Relaxed crystal structures

LaPdO3 (Pnma), relaxed in r2SCANh:
{"group": "Pnma", "cell": {"a": 5.874, "b": 7.882, "c": 5.585}, "sites": [["La", "4c", 0.063, 0.25, 0.4839], ["Pd", "4a", 0, 0, 0], ["O", "4c", 0.4697, 0.25, 0.5984], ["O", "8d", 0.2004, 0.5492, 0.6987]]}

PbPd2O4 (I41/a), relaxed in r2SCAN:
{"group": "I4_1/a", "origin": 2, "cell": {"a": 5.83, "c": 10.066}, "sites": [["Pb", "4a", 0, 0.25, 0.125], ["Pd", "8d", 0, 0, 0.5], ["O", "16f", 0.1612, 0.0532, 0.3265]]}
